Relaxed structures from a DFT study of SiPh(OMe)3 adsorbed on bare TiN(100)

They can include metastable forms and reference structures, such as a clean host or a free molecule. Learned potentials proposed many of the starting structures, and made any amorphous part.

A slab (C9H14N80O3SiTi80), relaxed in r2SCAN+rVV10 with the first 80 atoms held:
187
Lattice="13.3585 0 0 0 13.3585 0 0 0 30" pbc="T T F"
N 0 0 5
N 6.679 0 5
Ti 4.676 0.668 5
Ti 11.355 0.668 5
N 2.672 1.336 5
N 9.351 1.336 5
Ti 0.668 2.004 5
Ti 7.347 2.004 5
N 5.343 2.672 5
N 12.023 2.672 5
Ti 3.34 3.34 5
Ti 10.019 3.34 5
N 1.336 4.008 5
N 8.015 4.008 5
Ti 6.011 4.676 5
Ti 12.691 4.676 5
N 4.008 5.343 5
N 10.687 5.343 5
Ti 2.004 6.011 5
Ti 8.683 6.011 5
N 0 6.679 5
N 6.679 6.679 5
Ti 4.676 7.347 5
Ti 11.355 7.347 5
N 2.672 8.015 5
N 9.351 8.015 5
Ti 0.668 8.683 5
Ti 7.347 8.683 5
N 5.343 9.351 5
N 12.023 9.351 5
Ti 3.34 10.019 5
Ti 10.019 10.019 5
N 1.336 10.687 5
N 8.015 10.687 5
Ti 6.011 11.355 5
Ti 12.691 11.355 5
N 4.008 12.023 5
N 10.687 12.023 5
Ti 2.004 12.691 5
Ti 8.683 12.691 5
Ti 0 0 7.112
Ti 6.679 0 7.112
N 4.676 0.668 7.112
N 11.355 0.668 7.112
Ti 2.672 1.336 7.112
Ti 9.351 1.336 7.112
N 0.668 2.004 7.112
N 7.347 2.004 7.112
Ti 5.343 2.672 7.112
Ti 12.023 2.672 7.112
N 3.34 3.34 7.112
N 10.019 3.34 7.112
Ti 1.336 4.008 7.112
Ti 8.015 4.008 7.112
N 6.011 4.676 7.112
N 12.691 4.676 7.112
Ti 4.008 5.343 7.112
Ti 10.687 5.343 7.112
N 2.004 6.011 7.112
N 8.683 6.011 7.112
Ti 0 6.679 7.112
Ti 6.679 6.679 7.112
N 4.676 7.347 7.112
N 11.355 7.347 7.112
Ti 2.672 8.015 7.112
Ti 9.351 8.015 7.112
N 0.668 8.683 7.112
N 7.347 8.683 7.112
Ti 5.343 9.351 7.112
Ti 12.023 9.351 7.112
N 3.34 10.019 7.112
N 10.019 10.019 7.112
Ti 1.336 10.687 7.112
Ti 8.015 10.687 7.112
N 6.011 11.355 7.112
N 12.691 11.355 7.112
Ti 4.008 12.023 7.112
Ti 10.687 12.023 7.112
N 2.004 12.691 7.112
N 8.683 12.691 7.112
N 6.683 0.002 9.241
N 13.356 0.001 9.242
Ti 4.676 0.668 9.227
Ti 11.337 0.659 9.23
N 2.671 1.335 9.24
N 9.35 1.335 9.24
Ti 0.668 2.004 9.219
Ti 7.358 1.996 9.233
N 5.346 2.67 9.242
N 12.022 2.67 9.241
Ti 3.337 3.341 9.22
Ti 10.015 3.327 9.231
N 1.334 4.008 9.239
N 8.015 4.006 9.237
Ti 6.01 4.675 9.22
Ti 12.692 4.68 9.22
N 4.007 5.344 9.24
N 10.687 5.341 9.24
Ti 2.004 6.011 9.222
Ti 8.684 6.01 9.218
N 0.001 6.681 9.239
N 6.679 6.679 9.24
Ti 4.675 7.348 9.224
Ti 11.356 7.349 9.219
N 2.673 8.015 9.241
N 9.351 8.018 9.242
Ti 0.67 8.683 9.221
Ti 7.346 8.684 9.227
N 5.344 9.349 9.237
N 12.022 9.352 9.237
Ti 3.344 10.019 9.225
Ti 10.019 10.032 9.232
N 1.335 10.688 9.242
N 8.018 10.689 9.241
Ti 6.014 11.356 9.214
Ti 12.678 11.359 9.231
N 4.008 12.024 9.237
N 10.685 12.023 9.24
Ti 2.008 12.688 9.22
Ti 8.695 12.697 9.248
Ti 0.004 0.004 11.23
Ti 2.671 1.336 11.232
Ti 5.34 2.673 11.23
Ti 12.028 2.675 11.23
Ti 1.336 4.009 11.232
Ti 8.013 4.014 11.226
Ti 4.007 5.343 11.233
Ti 10.689 5.344 11.231
Ti 0.001 6.678 11.232
Ti 6.677 6.681 11.232
Ti 2.673 8.015 11.234
Ti 9.351 8.011 11.23
Ti 12.027 9.346 11.226
Ti 5.342 9.355 11.234
Ti 1.339 10.688 11.232
Ti 7.996 10.678 11.247
Ti 4.011 12.018 11.234
Ti 6.661 13.348 11.247
Ti 9.351 1.341 11.295
N 6.009 11.353 11.33
Ti 10.691 12.02 11.295
N 4.671 0.671 11.388
N 11.371 0.676 11.362
N 0.669 2.005 11.392
N 7.337 2.011 11.386
N 3.339 3.341 11.392
N 10.021 3.347 11.393
N 6.01 4.676 11.393
N 12.692 4.677 11.393
N 2.005 6.011 11.392
N 8.683 6.011 11.393
N 4.674 7.345 11.396
N 11.356 7.346 11.393
N 0.668 8.682 11.394
N 7.347 8.677 11.388
N 3.337 10.018 11.394
N 10.019 10.006 11.386
N 12.698 11.352 11.393
N 2.003 12.692 11.396
N 8.678 12.688 11.373
O 9.306 1.149 13.563
O 10.512 12.102 13.565
H 8.008 2.714 13.896
H 10.976 10.123 13.908
H 6.518 0.661 14.245
H 9.733 3.068 14.176
H 8.452 10.164 14.245
H 12.302 11.285 14.171
C 7.656 12.178 14.236
C 8.944 2.327 14.306
C 6.308 10.153 14.328
C 7.555 10.777 14.26
C 11.236 11.105 14.31
C 5.227 12.307 14.328
C 6.473 12.933 14.26
Si 9.305 13.003 14.255
H 6.251 9.07 14.355
H 4.177 10.432 14.428
C 5.145 10.918 14.373
H 4.325 12.909 14.353
H 11.564 0.698 15.359
H 8.813 2.089 15.362
H 10.974 11.153 15.367
O 9.703 13.202 15.828
C 10.93 0.454 16.22
H 10.718 1.374 16.769
H 11.475 13.131 16.875

A slab (C9H14N80O3SiTi80), relaxed in r2SCAN+rVV10 with the first 80 atoms held:
187
Lattice="13.3585 0 0 0 13.3585 0 0 0 30" pbc="T T F"
N 0 0 5
N 6.679 0 5
Ti 4.676 0.668 5
Ti 11.355 0.668 5
N 2.672 1.336 5
N 9.351 1.336 5
Ti 0.668 2.004 5
Ti 7.347 2.004 5
N 5.343 2.672 5
N 12.023 2.672 5
Ti 3.34 3.34 5
Ti 10.019 3.34 5
N 1.336 4.008 5
N 8.015 4.008 5
Ti 6.011 4.676 5
Ti 12.691 4.676 5
N 4.008 5.343 5
N 10.687 5.343 5
Ti 2.004 6.011 5
Ti 8.683 6.011 5
N 0 6.679 5
N 6.679 6.679 5
Ti 4.676 7.347 5
Ti 11.355 7.347 5
N 2.672 8.015 5
N 9.351 8.015 5
Ti 0.668 8.683 5
Ti 7.347 8.683 5
N 5.343 9.351 5
N 12.023 9.351 5
Ti 3.34 10.019 5
Ti 10.019 10.019 5
N 1.336 10.687 5
N 8.015 10.687 5
Ti 6.011 11.355 5
Ti 12.691 11.355 5
N 4.008 12.023 5
N 10.687 12.023 5
Ti 2.004 12.691 5
Ti 8.683 12.691 5
Ti 0 0 7.112
Ti 6.679 0 7.112
N 4.676 0.668 7.112
N 11.355 0.668 7.112
Ti 2.672 1.336 7.112
Ti 9.351 1.336 7.112
N 0.668 2.004 7.112
N 7.347 2.004 7.112
Ti 5.343 2.672 7.112
Ti 12.023 2.672 7.112
N 3.34 3.34 7.112
N 10.019 3.34 7.112
Ti 1.336 4.008 7.112
Ti 8.015 4.008 7.112
N 6.011 4.676 7.112
N 12.691 4.676 7.112
Ti 4.008 5.343 7.112
Ti 10.687 5.343 7.112
N 2.004 6.011 7.112
N 8.683 6.011 7.112
Ti 0 6.679 7.112
Ti 6.679 6.679 7.112
N 4.676 7.347 7.112
N 11.355 7.347 7.112
Ti 2.672 8.015 7.112
Ti 9.351 8.015 7.112
N 0.668 8.683 7.112
N 7.347 8.683 7.112
Ti 5.343 9.351 7.112
Ti 12.023 9.351 7.112
N 3.34 10.019 7.112
N 10.019 10.019 7.112
Ti 1.336 10.687 7.112
Ti 8.015 10.687 7.112
N 6.011 11.355 7.112
N 12.691 11.355 7.112
Ti 4.008 12.023 7.112
Ti 10.687 12.023 7.112
N 2.004 12.691 7.112
N 8.683 12.691 7.112
N 6.679 0 9.238
Ti 11.377 0.649 9.231
Ti 4.67 0.667 9.221
N 2.667 1.332 9.245
N 9.356 1.332 9.241
Ti 0.662 1.985 9.227
Ti 7.343 2.005 9.216
N 5.34 2.671 9.238
N 12.022 2.667 9.242
Ti 3.336 3.341 9.222
Ti 10.018 3.342 9.22
N 1.334 4.003 9.24
N 8.016 4.011 9.24
Ti 6.011 4.674 9.223
Ti 12.692 4.673 9.219
N 4.01 5.345 9.238
N 10.689 5.348 9.239
Ti 2.01 6.011 9.22
Ti 8.689 6.025 9.235
N 0 6.682 9.24
N 6.684 6.684 9.244
Ti 4.681 7.349 9.22
Ti 11.346 7.364 9.226
N 2.67 8.018 9.24
Ti 0.657 8.702 9.224
Ti 7.367 8.695 9.236
N 5.346 9.352 9.239
N 12.023 9.352 9.235
Ti 3.331 10.025 9.226
Ti 10.028 10.017 9.246
N 1.335 10.686 9.249
N 8.021 10.688 9.245
Ti 6.023 11.351 9.232
Ti 12.693 11.355 9.203
N 4.001 12.024 9.244
N 10.687 12.022 9.241
Ti 1.97 12.686 9.238
Ti 8.686 12.677 9.227
N 9.353 8.019 9.251
N 13.354 13.355 9.255
Ti 6.679 0.011 11.227
Ti 2.662 1.332 11.238
Ti 9.348 1.34 11.225
Ti 5.34 2.674 11.232
Ti 12.024 2.671 11.233
Ti 1.34 4.014 11.231
Ti 8.013 4.007 11.232
Ti 4.01 5.344 11.232
Ti 10.686 5.337 11.228
Ti 0.006 6.671 11.225
Ti 6.681 6.678 11.234
Ti 2.673 8.014 11.229
Ti 5.34 9.349 11.228
N 12.693 11.347 11.208
Ti 4.01 12.022 11.232
Ti 9.36 8.029 11.318
N 0.685 8.656 11.343
N 10.007 10.012 11.335
Ti 1.334 10.701 11.315
Ti 8.005 10.706 11.307
Ti 10.689 12.013 11.295
N 4.674 0.671 11.39
N 11.338 0.69 11.35
N 0.662 2 11.397
N 7.345 2.007 11.389
N 3.337 3.339 11.391
N 10.018 3.341 11.39
N 6.011 4.676 11.392
N 12.692 4.673 11.39
N 2.007 6.008 11.391
N 8.684 6.008 11.399
N 4.678 7.347 11.39
N 11.373 7.341 11.372
N 7.333 8.681 11.374
Ti 12.065 9.341 11.375
N 3.34 10.021 11.4
N 6.004 11.363 11.388
N 2.016 12.703 11.376
N 8.688 12.708 11.371
Ti 13.33 13.338 11.438
O 9.545 8.368 13.586
C 12.341 9.822 13.563
O 8.267 10.681 13.573
C 12.882 12.71 13.614
C 0.332 10.371 13.82
C 11.252 10.799 13.756
C 11.508 12.155 13.752
C 0.564 11.714 13.877
H 10.886 6.858 14.029
H 12.17 8.851 14.039
H 6.341 11.257 13.965
H 10.7 12.85 13.972
H 13.027 0.295 14.148
H 1.124 9.681 14.099
Si 9.662 9.946 14.127
H 9.16 6.447 14.194
H 6.646 9.512 14.157
H 1.553 12.068 14.153
C 7.05 10.515 14.328
C 9.911 7.219 14.367
H 9.95 7.478 15.423
H 7.244 10.652 15.39
O 9.499 9.767 15.745
H 11.011 11.013 16.454
C 10.016 10.654 16.728
H 9.355 11.517 16.855
H 10.072 10.112 17.672

A slab (C9H14N80O3SiTi80), relaxed in r2SCAN+rVV10 with the first 80 atoms held:
187
Lattice="13.3585 0 0 0 13.3585 0 0 0 30" pbc="T T F"
N 0 0 5
N 6.679 0 5
Ti 4.676 0.668 5
Ti 11.355 0.668 5
N 2.672 1.336 5
N 9.351 1.336 5
Ti 0.668 2.004 5
Ti 7.347 2.004 5
N 5.343 2.672 5
N 12.023 2.672 5
Ti 3.34 3.34 5
Ti 10.019 3.34 5
N 1.336 4.008 5
N 8.015 4.008 5
Ti 6.011 4.676 5
Ti 12.691 4.676 5
N 4.008 5.343 5
N 10.687 5.343 5
Ti 2.004 6.011 5
Ti 8.683 6.011 5
N 0 6.679 5
N 6.679 6.679 5
Ti 4.676 7.347 5
Ti 11.355 7.347 5
N 2.672 8.015 5
N 9.351 8.015 5
Ti 0.668 8.683 5
Ti 7.347 8.683 5
N 5.343 9.351 5
N 12.023 9.351 5
Ti 3.34 10.019 5
Ti 10.019 10.019 5
N 1.336 10.687 5
N 8.015 10.687 5
Ti 6.011 11.355 5
Ti 12.691 11.355 5
N 4.008 12.023 5
N 10.687 12.023 5
Ti 2.004 12.691 5
Ti 8.683 12.691 5
Ti 0 0 7.112
Ti 6.679 0 7.112
N 4.676 0.668 7.112
N 11.355 0.668 7.112
Ti 2.672 1.336 7.112
Ti 9.351 1.336 7.112
N 0.668 2.004 7.112
N 7.347 2.004 7.112
Ti 5.343 2.672 7.112
Ti 12.023 2.672 7.112
N 3.34 3.34 7.112
N 10.019 3.34 7.112
Ti 1.336 4.008 7.112
Ti 8.015 4.008 7.112
N 6.011 4.676 7.112
N 12.691 4.676 7.112
Ti 4.008 5.343 7.112
Ti 10.687 5.343 7.112
N 2.004 6.011 7.112
N 8.683 6.011 7.112
Ti 0 6.679 7.112
Ti 6.679 6.679 7.112
N 4.676 7.347 7.112
N 11.355 7.347 7.112
Ti 2.672 8.015 7.112
Ti 9.351 8.015 7.112
N 0.668 8.683 7.112
N 7.347 8.683 7.112
Ti 5.343 9.351 7.112
Ti 12.023 9.351 7.112
N 3.34 10.019 7.112
N 10.019 10.019 7.112
Ti 1.336 10.687 7.112
Ti 8.015 10.687 7.112
N 6.011 11.355 7.112
N 12.691 11.355 7.112
Ti 4.008 12.023 7.112
Ti 10.687 12.023 7.112
N 2.004 12.691 7.112
N 8.683 12.691 7.112
N 6.682 0 9.241
Ti 4.672 0.67 9.221
N 2.672 1.335 9.236
N 9.353 1.336 9.242
Ti 0.665 2.002 9.213
Ti 7.36 2 9.231
N 5.345 2.671 9.242
N 12.02 2.67 9.241
Ti 3.335 3.34 9.225
Ti 10.019 3.326 9.233
N 1.335 4.01 9.237
N 8.016 4.006 9.239
Ti 6.009 4.676 9.222
Ti 12.692 4.673 9.228
N 4.007 5.343 9.241
N 10.687 5.34 9.242
Ti 2.005 6.011 9.224
Ti 8.682 6.009 9.218
N 0 6.679 9.24
N 6.678 6.678 9.238
Ti 4.675 7.348 9.222
Ti 11.354 7.349 9.217
N 2.672 8.015 9.239
N 9.351 8.017 9.24
Ti 0.669 8.683 9.219
Ti 7.346 8.679 9.22
N 5.345 9.351 9.238
N 12.024 9.353 9.238
Ti 3.343 10.018 9.22
Ti 10.022 10.031 9.23
N 1.334 10.688 9.242
N 8.016 10.689 9.24
Ti 6.012 11.354 9.218
Ti 12.68 11.363 9.233
N 4.008 12.023 9.24
N 10.688 12.024 9.242
Ti 2.002 12.692 9.228
Ti 8.701 12.7 9.23
N 13.355 13.356 9.241
Ti 11.344 0.662 9.251
Ti 2.668 1.341 11.235
Ti 5.339 2.67 11.232
Ti 12.044 2.681 11.25
Ti 1.337 4.003 11.235
Ti 8.011 4.014 11.228
Ti 4.006 5.344 11.234
Ti 10.687 5.346 11.231
Ti 0.003 6.677 11.232
Ti 6.678 6.681 11.232
Ti 2.673 8.016 11.233
Ti 9.348 8.014 11.23
Ti 5.344 9.35 11.232
Ti 12.025 9.345 11.227
Ti 1.338 10.686 11.23
Ti 8.009 10.684 11.228
Ti 4.008 12.023 11.231
Ti 6.676 13.354 11.229
Ti 0.019 0.012 11.252
Ti 9.35 1.341 11.299
N 0.672 2.005 11.322
Ti 10.688 12.016 11.298
N 4.676 0.667 11.396
N 11.356 0.668 11.374
N 7.34 2.006 11.391
N 3.343 3.341 11.394
N 10.018 3.353 11.387
N 6.011 4.676 11.395
N 12.691 4.682 11.388
N 2.005 6.013 11.396
N 8.682 6.013 11.392
N 4.675 7.347 11.392
N 11.355 7.348 11.393
N 0.669 8.682 11.392
N 7.346 8.682 11.392
N 3.34 10.018 11.392
N 10.016 10.011 11.389
N 12.701 11.345 11.387
N 6.01 11.354 11.39
N 2.009 12.686 11.385
N 8.666 12.682 11.359
O 9.535 1.253 13.57
O 10.722 12.201 13.575
H 7.678 2.016 13.989
H 11.923 10.588 14.033
C 12.405 1.171 14.149
H 10.169 10.285 14.07
C 0.222 0.403 14.191
Si 10.753 0.353 14.236
C 12.518 2.571 14.189
H 9.025 3.164 14.168
H 11.625 3.192 14.171
H 0.164 12.675 14.177
H 2.371 0.408 14.319
C 1.475 1.018 14.281
C 8.702 2.134 14.341
C 1.568 2.407 14.337
C 0.413 3.184 14.281
H 0.481 4.266 14.321
C 10.953 10.996 14.327
H 2.539 2.885 14.41
H 8.766 1.887 15.401
H 10.938 11.211 15.395
O 10.363 0.131 15.807
H 12.006 0.965 16.784
C 10.958 0.711 16.956
H 10.42 1.618 17.245
H 10.894 13.35 17.773

A slab (C9H14N80O3SiTi80), relaxed in r2SCAN+rVV10 with the first 80 atoms held:
187
Lattice="13.3585 0 0 0 13.3585 0 0 0 30" pbc="T T F"
N 0 0 5
N 6.679 0 5
Ti 4.676 0.668 5
Ti 11.355 0.668 5
N 2.672 1.336 5
N 9.351 1.336 5
Ti 0.668 2.004 5
Ti 7.347 2.004 5
N 5.343 2.672 5
N 12.023 2.672 5
Ti 3.34 3.34 5
Ti 10.019 3.34 5
N 1.336 4.008 5
N 8.015 4.008 5
Ti 6.011 4.676 5
Ti 12.691 4.676 5
N 4.008 5.343 5
N 10.687 5.343 5
Ti 2.004 6.011 5
Ti 8.683 6.011 5
N 0 6.679 5
N 6.679 6.679 5
Ti 4.676 7.347 5
Ti 11.355 7.347 5
N 2.672 8.015 5
N 9.351 8.015 5
Ti 0.668 8.683 5
Ti 7.347 8.683 5
N 5.343 9.351 5
N 12.023 9.351 5
Ti 3.34 10.019 5
Ti 10.019 10.019 5
N 1.336 10.687 5
N 8.015 10.687 5
Ti 6.011 11.355 5
Ti 12.691 11.355 5
N 4.008 12.023 5
N 10.687 12.023 5
Ti 2.004 12.691 5
Ti 8.683 12.691 5
Ti 0 0 7.112
Ti 6.679 0 7.112
N 4.676 0.668 7.112
N 11.355 0.668 7.112
Ti 2.672 1.336 7.112
Ti 9.351 1.336 7.112
N 0.668 2.004 7.112
N 7.347 2.004 7.112
Ti 5.343 2.672 7.112
Ti 12.023 2.672 7.112
N 3.34 3.34 7.112
N 10.019 3.34 7.112
Ti 1.336 4.008 7.112
Ti 8.015 4.008 7.112
N 6.011 4.676 7.112
N 12.691 4.676 7.112
Ti 4.008 5.343 7.112
Ti 10.687 5.343 7.112
N 2.004 6.011 7.112
N 8.683 6.011 7.112
Ti 0 6.679 7.112
Ti 6.679 6.679 7.112
N 4.676 7.347 7.112
N 11.355 7.347 7.112
Ti 2.672 8.015 7.112
Ti 9.351 8.015 7.112
N 0.668 8.683 7.112
N 7.347 8.683 7.112
Ti 5.343 9.351 7.112
Ti 12.023 9.351 7.112
N 3.34 10.019 7.112
N 10.019 10.019 7.112
Ti 1.336 10.687 7.112
Ti 8.015 10.687 7.112
N 6.011 11.355 7.112
N 12.691 11.355 7.112
Ti 4.008 12.023 7.112
Ti 10.687 12.023 7.112
N 2.004 12.691 7.112
N 8.683 12.691 7.112
N 6.683 0.001 9.246
N 13.353 0.004 9.243
Ti 4.678 0.669 9.224
Ti 11.335 0.69 9.234
N 2.672 1.339 9.239
Ti 0.662 2.005 9.226
Ti 7.375 2.006 9.235
N 5.351 2.671 9.244
N 12.024 2.672 9.245
Ti 3.34 3.341 9.222
Ti 10.012 3.324 9.193
N 1.331 4.009 9.244
N 8.014 4.008 9.246
Ti 6.018 4.673 9.228
Ti 12.675 4.676 9.231
N 4.006 5.344 9.24
N 10.685 5.337 9.218
Ti 1.991 6.016 9.236
Ti 8.696 6.003 9.23
N 6.682 6.678 9.244
Ti 4.671 7.347 9.221
Ti 11.35 7.336 9.213
N 2.668 8.014 9.242
Ti 0.663 8.672 9.229
Ti 7.359 8.677 9.237
N 5.346 9.348 9.242
N 12.021 9.35 9.235
Ti 3.337 10.018 9.225
Ti 10.012 10.007 9.23
N 1.334 10.687 9.24
N 8.018 10.688 9.244
Ti 6.016 11.35 9.223
Ti 12.691 11.359 9.222
N 4.011 12.022 9.24
N 10.687 12.024 9.246
Ti 2.008 12.694 9.22
Ti 8.69 12.707 9.228
N 9.351 1.336 9.252
N 13.353 6.676 9.257
N 9.353 8.009 9.256
Ti 0.004 -0.001 11.232
Ti 2.672 1.335 11.232
Ti 5.343 2.673 11.233
N 10.019 3.342 11.203
Ti 1.339 4.011 11.233
Ti 4.01 5.343 11.234
Ti 6.679 6.685 11.234
Ti 2.663 8.012 11.236
Ti 5.338 9.352 11.234
Ti 12.03 9.37 11.221
Ti 1.34 10.691 11.231
Ti 8.015 10.671 11.237
Ti 4.008 12.022 11.233
Ti 10.684 12.03 11.236
Ti 6.684 13.357 11.239
Ti 12.024 2.678 11.309
Ti 8.016 4.012 11.31
N 12.706 4.678 11.329
Ti 10.67 5.296 11.309
N 8.672 6.021 11.327
Ti 13.32 6.676 11.317
N 11.35 7.335 11.281
Ti 9.381 7.991 11.318
N 11.364 0.649 11.366
N 4.676 0.668 11.389
Ti 9.36 1.363 11.434
N 0.668 2.005 11.399
N 7.329 1.992 11.368
N 3.34 3.34 11.389
N 6.011 4.676 11.402
N 2.003 6.01 11.407
N 4.672 7.347 11.389
N 0.662 8.69 11.39
N 7.347 8.681 11.408
N 3.339 10.018 11.394
N 10.027 10.022 11.388
N 6.014 11.353 11.393
N 12.692 11.357 11.391
N 2.007 12.691 11.391
N 8.686 12.693 11.397
C 9.612 2.09 13.601
C 10.541 4.925 13.604
O 12.661 6.845 13.618
O 9.975 7.747 13.606
C 11.023 2.475 13.8
C 8.705 3.234 13.812
C 11.452 3.774 13.781
C 9.126 4.535 13.792
H 12.5 3.974 13.989
H 8.401 5.316 14.01
H 11.74 1.7 14.059
H 7.67 3.031 14.073
Si 11.068 6.573 14.12
H 0.856 8.115 14.064
H 9.322 1.198 14.165
H 8.268 8.704 14.235
H 9.744 9.697 14.255
C 0.359 7.248 14.502
C 9.335 8.706 14.467
H 1.078 6.43 14.592
H 13.324 7.509 15.484
H 9.494 8.45 15.512
O 11.098 6.854 15.745
H 10.849 4.89 16.393
C 11.357 5.815 16.679
H 12.431 5.612 16.755
H 10.994 6.138 17.655

The free adsorbate (C9H14O3Si), relaxed in r2SCAN+rVV10:
27
C9H14O3Si
Si -0.918 -0.298 0.049
C 0.86 1.509 -1.253
C 2.112 2.006 -1.593
C 3.26 1.42 -1.074
C 3.154 0.336 -0.209
C 1.9 -0.156 0.132
C 0.731 0.418 -0.385
H -0.031 1.974 -1.658
H 2.193 2.854 -2.264
H 4.236 1.808 -1.339
H 4.047 -0.121 0.2
H 1.829 -0.996 0.817
C -0.63 0.076 2.691
O -0.924 -0.795 1.609
H 0.347 0.551 2.567
H -1.389 0.858 2.783
H -0.621 -0.514 3.607
C -3.427 0.601 -0.199
O -2.028 0.848 -0.264
H -3.942 1.548 -0.356
H -3.713 0.2 0.778
H -3.73 -0.107 -0.973
C -0.63 -2.853 -0.724
O -1.318 -1.616 -0.82
H 0.407 -2.752 -1.061
H -0.637 -3.227 0.304
H -1.137 -3.572 -1.367

A slab (C9H14N80O3SiTi80), relaxed in rev-vdW-DF2 with the first 80 atoms held:
187
Lattice="13.3772 0 0 0 13.3772 0 0 0 30.042" pbc="T T F"
N 0 0 5.007
N 6.688 0 5.007
Ti 4.683 0.669 5.007
Ti 11.371 0.669 5.007
N 2.676 1.338 5.007
N 9.364 1.338 5.007
Ti 0.669 2.007 5.007
Ti 7.357 2.007 5.007
N 5.351 2.676 5.007
N 12.04 2.676 5.007
Ti 3.345 3.345 5.007
Ti 10.033 3.345 5.007
N 1.338 4.014 5.007
N 8.026 4.014 5.007
Ti 6.019 4.683 5.007
Ti 12.709 4.683 5.007
N 4.014 5.351 5.007
N 10.702 5.351 5.007
Ti 2.007 6.019 5.007
Ti 8.695 6.019 5.007
N 0 6.688 5.007
N 6.688 6.688 5.007
Ti 4.683 7.357 5.007
Ti 11.371 7.357 5.007
N 2.676 8.026 5.007
N 9.364 8.026 5.007
Ti 0.669 8.695 5.007
Ti 7.357 8.695 5.007
N 5.351 9.364 5.007
N 12.04 9.364 5.007
Ti 3.345 10.033 5.007
Ti 10.033 10.033 5.007
N 1.338 10.702 5.007
N 8.026 10.702 5.007
Ti 6.019 11.371 5.007
Ti 12.709 11.371 5.007
N 4.014 12.04 5.007
N 10.702 12.04 5.007
Ti 2.007 12.709 5.007
Ti 8.695 12.709 5.007
Ti 0 0 7.122
Ti 6.688 0 7.122
N 4.683 0.669 7.122
N 11.371 0.669 7.122
Ti 2.676 1.338 7.122
Ti 9.364 1.338 7.122
N 0.669 2.007 7.122
N 7.357 2.007 7.122
Ti 5.351 2.676 7.122
Ti 12.04 2.676 7.122
N 3.345 3.345 7.122
N 10.033 3.345 7.122
Ti 1.338 4.014 7.122
Ti 8.026 4.014 7.122
N 6.019 4.683 7.122
N 12.709 4.683 7.122
Ti 4.014 5.351 7.122
Ti 10.702 5.351 7.122
N 2.007 6.019 7.122
N 8.695 6.019 7.122
Ti 0 6.688 7.122
Ti 6.688 6.688 7.122
N 4.683 7.357 7.122
N 11.371 7.357 7.122
Ti 2.676 8.026 7.122
Ti 9.364 8.026 7.122
N 0.669 8.695 7.122
N 7.357 8.695 7.122
Ti 5.351 9.364 7.122
Ti 12.04 9.364 7.122
N 3.345 10.033 7.122
N 10.033 10.033 7.122
Ti 1.338 10.702 7.122
Ti 8.026 10.702 7.122
N 6.019 11.371 7.122
N 12.709 11.371 7.122
Ti 4.014 12.04 7.122
Ti 10.702 12.04 7.122
N 2.007 12.709 7.122
N 8.695 12.709 7.122
Ti 4.678 0.668 9.231
Ti 11.391 0.651 9.243
Ti 0.663 1.989 9.238
Ti 7.353 2.008 9.226
Ti 3.341 3.346 9.231
Ti 10.032 3.347 9.229
Ti 6.02 4.68 9.232
Ti 12.71 4.679 9.228
Ti 2.012 6.02 9.229
Ti 8.701 6.032 9.243
Ti 4.687 7.358 9.229
Ti 11.362 7.375 9.239
Ti 0.658 8.714 9.237
Ti 7.378 8.707 9.246
N 12.04 9.363 9.247
Ti 3.336 10.039 9.236
Ti 6.033 11.367 9.241
Ti 12.711 11.371 9.214
Ti 1.977 12.703 9.247
Ti 8.698 12.694 9.238
N 6.689 0 9.252
N 2.672 1.334 9.259
N 9.368 1.334 9.255
N 5.348 2.675 9.252
N 12.039 2.671 9.256
N 1.336 4.009 9.254
N 8.027 4.016 9.254
N 4.016 5.352 9.252
N 10.704 5.355 9.252
N -0.001 6.692 9.255
N 6.693 6.693 9.257
N 2.674 8.029 9.254
N 9.366 8.03 9.262
N 5.353 9.365 9.252
Ti 10.04 10.031 9.258
N 1.337 10.7 9.26
N 8.032 10.703 9.257
N 4.009 12.041 9.257
N 10.701 12.039 9.252
N 13.372 13.375 9.268
Ti 6.688 0.011 11.243
Ti 9.363 1.342 11.241
Ti 5.348 2.678 11.247
Ti 12.041 2.674 11.249
Ti 1.341 4.018 11.247
Ti 8.024 4.012 11.246
Ti 10.702 5.343 11.242
Ti 4.016 5.351 11.247
Ti 0.004 6.683 11.241
Ti 6.689 6.687 11.249
Ti 2.677 8.025 11.244
Ti 5.347 9.362 11.242
N 12.711 11.362 11.233
Ti 4.015 12.04 11.247
Ti 2.668 1.336 11.253
Ti 9.373 8.034 11.329
Ti 1.337 10.713 11.323
Ti 8.02 10.717 11.319
Ti 10.705 12.034 11.306
N 4.682 0.672 11.405
N 11.353 0.69 11.368
N 0.665 2.004 11.413
N 7.355 2.01 11.403
N 3.343 3.345 11.404
N 10.032 3.346 11.404
N 6.019 4.683 11.405
N 12.71 4.68 11.404
N 2.009 6.017 11.404
N 8.697 6.016 11.411
N 4.684 7.357 11.404
N 11.387 7.35 11.387
N 0.686 8.67 11.362
N 7.343 8.693 11.388
Ti 12.076 9.368 11.368
N 3.345 10.034 11.414
N 10.02 10.026 11.358
N 6.013 11.377 11.402
N 2.021 12.719 11.393
N 8.699 12.725 11.387
Ti 13.357 13.354 11.414
O 9.542 8.339 13.61
C 12.378 9.829 13.614
O 8.273 10.682 13.603
C 12.855 12.72 13.658
C 0.345 10.401 13.837
C 11.27 10.776 13.783
C 11.492 12.148 13.774
C 0.545 11.761 13.895
H 12.226 8.829 14.047
H 6.356 11.316 14.009
H 10.663 12.83 13.996
H 12.989 0.327 14.127
H 10.887 6.824 14.084
H 1.16 9.725 14.114
H 9.145 6.404 14.201
H 6.612 9.548 14.189
Si 9.67 9.927 14.159
H 1.537 12.142 14.156
C 9.894 7.183 14.399
C 7.05 10.545 14.365
H 7.254 10.67 15.436
H 9.903 7.439 15.465
O 9.505 9.748 15.79
H 11.092 10.935 16.476
C 10.095 10.585 16.784
H 9.457 11.463 16.98
H 10.182 10 17.71
